Relaxed structures from a DFT study of these cases:
- an N dangling bond (backed by two Si) with added H near the interface of Si3N4 on Si(001)
- an N dangling bond (backed by two Si) near the interface of Si3N4 on Si(001)

They can include metastable forms and reference structures, such as a clean host or a free molecule. Learned potentials proposed many of the starting structures, and made any amorphous part.

A periodic cell (H17N72Si163, charge +1), relaxed in HSE06:
252
Lattice="11.5491 0 0 0 11.5491 0 0.5542 0.4135 28.1478" pbc="T T T"
N 6.899 3.592 0.036
N 11.451 4.976 0.14
N 6.582 10.639 0.105
H 0.175 5.936 0.315
N 4.056 3.933 0.472
N 4.196 0.226 0.568
Si 9.771 0.38 0.769
Si 9.805 8.45 0.86
Si 9.941 4.562 0.957
Si 2.513 3.425 1.138
Si 5.664 3.838 1.205
Si 2.592 11.489 1.219
Si 2.754 7.685 1.363
Si 5.124 7.897 1.424
Si 5.707 11.445 1.397
Si 9.964 2.313 2.272
Si 2.133 5.623 2.373
Si 5.882 5.884 2.425
Si 9.819 6.379 2.451
Si 6.015 1.947 2.568
Si 2.183 9.618 2.59
Si 9.701 10.065 2.574
Si 2.296 1.773 2.703
Si 5.733 9.662 2.861
Si 8.037 2.154 3.75
Si 0.216 6.009 3.741
Si 7.861 6.071 3.745
Si 0.234 2.121 3.796
Si 0.155 9.855 3.82
Si 3.999 5.784 3.867
Si 7.814 9.827 3.941
Si 4.173 1.929 4.052
Si 3.885 9.734 4.2
Si 7.932 4.092 5.118
Si 0.178 0.216 5.23
Si 7.906 0.254 5.233
Si 0.197 4.076 5.151
Si 0.2 7.894 5.188
Si 4.075 3.935 5.288
Si 3.976 7.699 5.309
Si 7.863 7.874 5.259
Si 4.031 0.114 5.487
Si 9.829 4.055 6.525
Si 9.815 0.171 6.614
Si 2.097 4.023 6.569
Si 6.033 4.029 6.567
Si 2.06 7.84 6.63
Si 5.939 7.835 6.609
Si 9.821 7.854 6.564
Si 2.044 0.194 6.695
Si 6.027 0.174 6.69
Si 9.81 2.146 7.928
Si 2.059 2.147 7.991
Si 5.993 2.139 7.982
Si 2.077 5.922 7.969
Si 5.98 5.924 7.968
Si 9.822 5.943 7.95
Si 2.086 9.765 7.985
Si 5.984 9.75 7.985
Si 9.816 9.764 7.966
Si 4.026 2.15 9.3
Si 7.915 2.148 9.329
Si 11.697 2.151 9.345
Si 7.896 5.947 9.322
Si 11.726 5.934 9.34
Si 4.024 5.954 9.297
Si 4.034 9.771 9.317
Si 7.894 9.735 9.351
Si 11.729 9.743 9.357
Si 4.026 0.183 10.601
Si 7.897 0.18 10.61
Si 11.723 0.178 10.626
Si 4.009 4.065 10.684
Si 7.886 4.063 10.723
Si 11.724 4.06 10.741
Si 4.024 7.844 10.706
Si 7.88 7.817 10.748
Si 11.738 7.819 10.751
Si 5.956 0.223 11.93
Si 2.11 0.206 11.958
Si 9.806 11.674 11.969
Si 2.118 4.081 12.097
Si 5.921 4.087 12.05
Si 9.805 4.075 12.093
Si 2.128 7.831 12.127
Si 5.925 7.827 12.108
Si 9.806 7.785 12.112
Si 5.885 2.127 13.316
Si 9.811 2.062 13.266
Si 2.075 9.859 13.33
Si 5.981 9.869 13.281
Si 2.149 2.105 13.351
Si 9.8 9.762 13.355
Si 2.145 5.931 13.603
Si 5.886 5.914 13.566
Si 9.808 5.921 13.596
Si 7.858 2.028 14.53
Si 11.731 2.029 14.595
Si 4.048 10.024 14.574
Si 7.866 9.742 14.682
Si 11.71 9.783 14.715
Si 4.026 2.197 14.793
Si 7.816 5.85 14.924
Si 11.767 5.928 14.99
Si 4.028 5.923 15.119
Si 7.855 11.727 15.92
Si 4.118 8.221 15.972
Si 11.641 11.732 16.018
Si 4.014 0.283 16.126
Si 7.872 3.746 16.08
Si 11.719 3.795 16.099
Si 7.775 7.873 16.149
Si 11.839 7.985 16.245
Si 3.997 3.808 16.575
H 9.619 9.812 17.115
Si 9.686 0.684 17.283
Si 9.8 3.156 17.289
Si 9.744 8.323 17.309
Si 2.356 8.688 17.396
Si 6.033 11.71 17.387
Si 1.99 11.793 17.401
Si 5.902 8.536 17.465
Si 6.175 3.222 17.647
Si 1.807 3.31 17.737
N 6.083 10.14 18.166
N 2.103 10.252 18.251
N 6.283 1.561 18.448
N 1.625 1.645 18.475
N 2.767 7.435 18.538
N 5.641 7.383 18.734
H 6.379 6.693 18.825
N 9.809 3.996 18.875
N 6.654 4.34 18.943
N 1.337 4.521 18.943
H 11.583 7.188 18.874
H 6.8 10.101 18.898
N 4.016 5.101 19.433
Si 4.17 6.835 19.408
N 11.131 9.891 19.432
Si 9.931 11.156 19.399
Si 1.351 7.331 19.526
Si 9.819 8.721 19.619
Si 8.23 4.073 19.676
Si 11.333 4.247 19.766
Si 1.242 10.152 19.785
Si 0.785 1.371 20.045
N 8.756 10.083 20.123
N 10.675 0.878 20.208
Si 6.416 1.708 20.209
Si 5.373 4.311 20.186
Si 2.472 4.893 20.265
H 10.055 1.653 20.412
N 1.629 8.73 20.534
N 7.825 2.632 20.616
N 5.101 2.716 20.688
N 0.513 2.927 20.666
N 1.74 6.332 20.806
N 1.593 11.539 20.796
H 3.987 10.264 20.862
N 9.291 7.768 20.985
N 8.399 5.054 21.089
H 6.114 8.655 21.085
N 4.15 7.171 21.181
N 10.95 5.064 21.275
N 5.989 0.582 21.486
Si 2.571 7.721 21.517
H 6.524 5.788 21.61
Si 8.351 9.226 21.601
N 5.779 5.108 21.663
Si 9.598 6.161 21.692
N 6.623 9.249 21.735
N 3.088 4.378 21.818
N 3.985 10.414 21.87
Si 8.311 3.593 21.996
Si 4.884 1.809 22.144
Si 11.251 3.487 22.05
Si 4.28 5.703 22.211
Si 2.649 11.484 22.22
Si 5.692 10.603 22.269
N 3.171 1.583 22.361
N 9.789 2.768 22.38
H 11.578 8.725 22.473
Si 2.5 3.109 22.842
H 10.994 11.585 22.818
N 11.285 7.939 23.04
N 2.39 8.069 23.101
N 0.816 3.046 23.232
N 8.963 9.542 23.229
N 9.266 6.427 23.419
N 8.011 3.806 23.71
N 5.455 2.057 23.794
Si 9.805 8.091 23.843
N 2.076 10.847 23.788
N 10.871 11.532 23.826
N 8.232 0.936 23.86
Si 9.114 2.405 23.902
N 4.215 5.937 23.92
Si 1.09 7.413 23.922
N 6.014 10.872 23.984
N 1.357 5.775 24.113
H 4.397 7.95 24.238
Si 9.215 11.059 24.197
Si 2.631 9.254 24.29
Si 6.601 0.913 24.439
N 3.075 3.51 24.39
Si 8.39 5.329 24.476
H 0.599 5.266 24.552
N 4.27 8.872 24.645
Si 2.829 5.191 24.753
Si 0.783 11.538 24.766
Si 11.981 2.74 24.856
N 7.032 6.269 24.904
Si 5.484 5.619 25.025
N 10.27 2.528 25.088
Si 4.471 2.767 25.058
Si 5.557 9.773 25.217
N 1.386 8.436 25.296
N 1.29 1.474 25.538
N 10.08 8.421 25.554
N 5.215 4.116 25.802
N 11.943 4.067 25.938
N 8.779 10.814 25.869
N 9.127 4.929 26.017
N 11.879 10.712 26.142
N 6.626 1.087 26.181
N 3.947 1.608 26.249
N 6.952 8.814 26.214
Si 11.653 9.031 26.236
Si 10.293 3.744 26.258
Si 6.759 7.064 26.448
N 2.812 5.331 26.496
Si 8.807 9.214 26.463
N 5.181 6.504 26.568
N 5.051 10.442 26.691
Si 2.341 1.674 26.914
Si 5.108 0.593 26.987
Si 8.023 11.931 27.019
Si 4.437 5.051 27.073
Si 1.444 4.538 27.168
H 10.191 3.29 27.661
Si 8.592 5.174 27.674
N 7.773 6.648 27.718
Si 6.238 9.664 27.721
Si 12.078 11.015 27.812
N 9.08 1.274 27.941
N 2.122 3.144 27.916
N 11.751 9.221 28.026
N 2.066 11.868 27.997
H 7.755 3.037 28.072
H 8.278 7.474 28.111
H 2.891 8.268 28.096
N 8.983 8.932 28.094
